Relaxed surfaces of ZnGa2SnN4 (I-42m)

Miller indices refer to the conventional cell with roughly a = 4.6 Å, c = 9.3 Å. A slab's termination, or an adsorbate's site, needn't be the most stable one. Unless it was free, the lattice is the bulk crystal's, which may come from another functional.

A (110) slab (8 Ga, 16 N, 4 Sn and 4 Zn atoms), relaxed in r2SCAN with the first 16 atoms held:
32
Lattice="5.6874 0 0 -1.9543 5.3411 0 0 0 25.6985" pbc="T T F"
Sn 0 0 10.398
N 1.959 0.637 10.398
Zn 1.867 2.671 10.398
N 3.808 3.283 10.398
Ga 2.844 0 12.027
N 4.671 0.711 12.042
Ga -0.977 2.671 12.027
N 0.85 3.381 12.012
Zn 0 0 13.656
N 1.941 0.612 13.656
Sn 1.867 2.671 13.656
N 3.825 3.307 13.656
Ga 2.844 0 15.285
N 4.671 0.711 15.271
Ga -0.977 2.671 15.285
N 0.85 3.381 15.3
N 1.923 0.596 7.139
N 3.834 3.33 7.139
Sn 2.02 2.564 7.277
Zn -1.784 5.222 7.335
Ga 2.847 0.006 8.734
N 4.666 0.714 8.735
Ga 4.705 2.665 8.734
N 0.827 3.397 8.738
N 1.945 0.666 16.916
N 3.776 3.286 16.916
Sn -1.945 5.334 16.941
Zn 1.853 2.68 17.032
Ga -0.782 2.575 18.322
Ga 1.046 5.19 18.322
N 4.641 0.731 18.56
N 0.824 3.399 18.647

A (102) slab (14 Ga, 28 N, 7 Sn and 7 Zn atoms), relaxed in r2SCAN:
56
Lattice="4.6078 0 0 0 13.1091 0 0 0 24.2317" pbc="T T F"
N 3.401 9.775 7.083
N 3.459 0.073 7.236
N 3.303 3.259 7.172
N 3.497 6.628 7.198
Sn 2.432 11.463 7.339
Zn 2.517 5.014 7.355
Ga 2.527 8.153 7.412
Ga 2.48 1.654 7.484
N 1.087 1.602 8.794
Sn 4.585 3.355 8.761
Ga 4.594 6.592 8.753
N 1.113 8.206 8.76
Zn 4.585 9.853 8.803
Ga 4.588 0.024 8.853
N 1.147 5.029 8.867
N 1.088 11.544 8.895
N 3.398 0.007 10.421
N 3.454 6.552 10.427
Zn 2.281 1.725 10.495
N 3.438 3.38 10.52
Ga 2.289 4.976 10.468
Sn 2.273 8.23 10.492
N 3.438 9.943 10.517
Ga 2.277 11.509 10.507
N 1.116 4.945 12.045
Sn 4.569 0.076 12.116
Ga 4.571 3.369 12.101
Zn 4.573 6.631 12.116
Ga 4.571 9.892 12.13
N 1.121 11.485 12.074
N 1.121 1.776 12.158
N 1.116 8.317 12.186
Ga 2.277 1.752 13.725
N 3.438 3.318 13.714
Sn 2.273 5.031 13.739
N 3.438 9.882 13.711
Zn 2.281 11.536 13.737
N 3.398 0.146 13.811
N 3.454 6.71 13.804
Ga 2.289 8.286 13.764
N 1.088 1.718 15.337
Ga 4.588 0.129 15.379
Zn 4.585 3.409 15.429
N 1.147 8.233 15.365
N 1.087 11.659 15.438
N 1.113 5.055 15.472
Ga 4.594 6.669 15.479
Sn 4.585 9.906 15.471
Ga 2.48 11.607 16.748
Ga 2.527 5.108 16.82
Sn 2.432 1.798 16.893
Zn 2.517 8.247 16.877
N 3.459 0.08 16.996
N 3.497 6.633 17.034
N 3.401 3.487 17.149
N 3.303 10.003 17.059

A (112) slab (8 Ga, 16 N, 4 Sn and 4 Zn atoms), relaxed in r2SCAN with the first 16 atoms held:
32
Lattice="5.6874 0 0 0 6.5164 0 0 0 23.0022" pbc="T T F"
Sn 3.821 0 9.811
Ga 0.977 1.629 9.811
Zn 3.821 3.258 9.811
Ga 0.977 4.887 9.811
N 1.862 0 10.447
N 1.879 3.258 10.423
N 4.838 1.644 10.521
N 4.838 4.872 10.521
Zn 1.954 0 12.481
Ga 4.798 1.629 12.481
Sn 1.954 3.258 12.481
Ga 4.798 4.887 12.481
N 0.013 0 13.094
N 5.683 3.258 13.118
N 2.971 1.614 13.192
N 2.971 4.902 13.192
Sn 0.091 3.258 6.584
Zn 0.077 0 7.402
Ga 2.834 1.661 7.408
Ga 2.834 4.855 7.408
N 3.78 0 7.572
N 3.81 3.258 7.559
N 0.999 1.663 7.775
N 0.999 4.853 7.775
Sn 0.081 0 15.243
Ga 2.939 1.617 15.246
Ga 2.939 4.9 15.246
Zn 0.062 3.258 15.511
N 3.846 3.258 15.588
N 3.81 0 15.718
N 1.111 1.676 15.694
N 1.111 4.841 15.694

A (112) slab (8 Ga, 16 N, 4 Sn and 4 Zn atoms), relaxed in r2SCAN with the first 16 atoms held:
32
Lattice="5.6874 0 0 0 6.5164 0 0 0 23.0022" pbc="T T F"
Sn 3.821 0 9.811
Ga 0.977 1.629 9.811
Zn 3.821 3.258 9.811
Ga 0.977 4.887 9.811
N 1.862 0 10.447
N 1.879 3.258 10.423
N 4.838 1.644 10.521
N 4.838 4.872 10.521
Zn 1.954 0 12.481
Ga 4.798 1.629 12.481
Sn 1.954 3.258 12.481
Ga 4.798 4.887 12.481
N 0.013 0 13.094
N 5.683 3.258 13.118
N 2.971 1.614 13.192
N 2.971 4.902 13.192
Sn 0.09 3.258 6.585
Zn 0.077 0 7.404
Ga 2.833 1.661 7.407
Ga 2.833 4.855 7.407
N 3.781 0 7.575
N 3.809 3.258 7.561
N 0.998 1.663 7.777
N 0.998 4.853 7.777
Sn 0.071 0 15.25
Ga 2.93 1.619 15.256
Ga 2.93 4.897 15.256
Zn 0.051 3.258 15.386
N 3.838 3.258 15.568
N 3.799 0 15.717
N 1.099 1.678 15.662
N 1.099 4.838 15.662

A (111) slab (14 Ga, 28 N, 7 Sn and 7 Zn atoms), relaxed in r2SCAN with the first 20 atoms held:
56
Lattice="6.5164 0 0 -3.2582 9.8762 0 0 0 24.65" pbc="T T F"
N 1.614 4.497 10.625
N 4.902 4.497 10.625
Ga 1.629 0.588 10.985
Ga 4.887 0.588 10.985
N 0 1.622 11.33
N 3.258 1.612 11.359
Sn 0 7.726 11.754
Zn 3.258 7.726 11.754
N -1.644 8.897 12.163
N 1.644 8.897 12.163
Ga -1.629 4.989 12.523
Ga 1.629 4.989 12.523
N 0 6.013 12.896
N 3.258 6.023 12.868
Sn 0 2.251 13.292
Zn 3.258 2.251 13.292
N 1.644 3.422 13.701
N 4.872 3.422 13.701
Ga -1.629 9.389 14.06
Ga 1.629 9.389 14.06
Sn 0 4.537 7.322
Zn 3.258 4.545 7.402
N -1.666 5.524 7.573
N 1.666 5.524 7.573
N 0 2.507 7.713
Ga 1.622 1.669 8.158
Ga 4.894 1.669 8.158
N 3.258 2.666 8.162
Sn 3.258 8.664 8.182
Zn 0 8.896 8.956
N 1.602 0.053 9.06
N 4.915 0.053 9.06
Ga -1.66 6.116 9.438
Ga 1.66 6.116 9.438
N 0 7.104 9.738
N 3.258 7.151 9.735
Sn 3.258 3.342 10.285
Zn 0 3.392 10.471
N 0 0.499 14.336
N 3.258 0.531 14.379
Zn 0 6.611 14.931
Sn 3.258 6.573 14.901
N -1.616 7.784 15.191
N 1.616 7.784 15.191
Ga 1.631 3.915 15.716
Ga 4.885 3.915 15.716
N 0 4.886 15.769
N 3.258 4.882 15.976
Sn 3.258 1.214 16.415
N 1.57 2.273 16.642
N 4.946 2.273 16.642
Zn 0 1.223 16.918
Ga -1.65 8.59 16.951
Ga 1.65 8.59 16.951
N 0 9.285 17.453
N 3.258 9.228 17.552
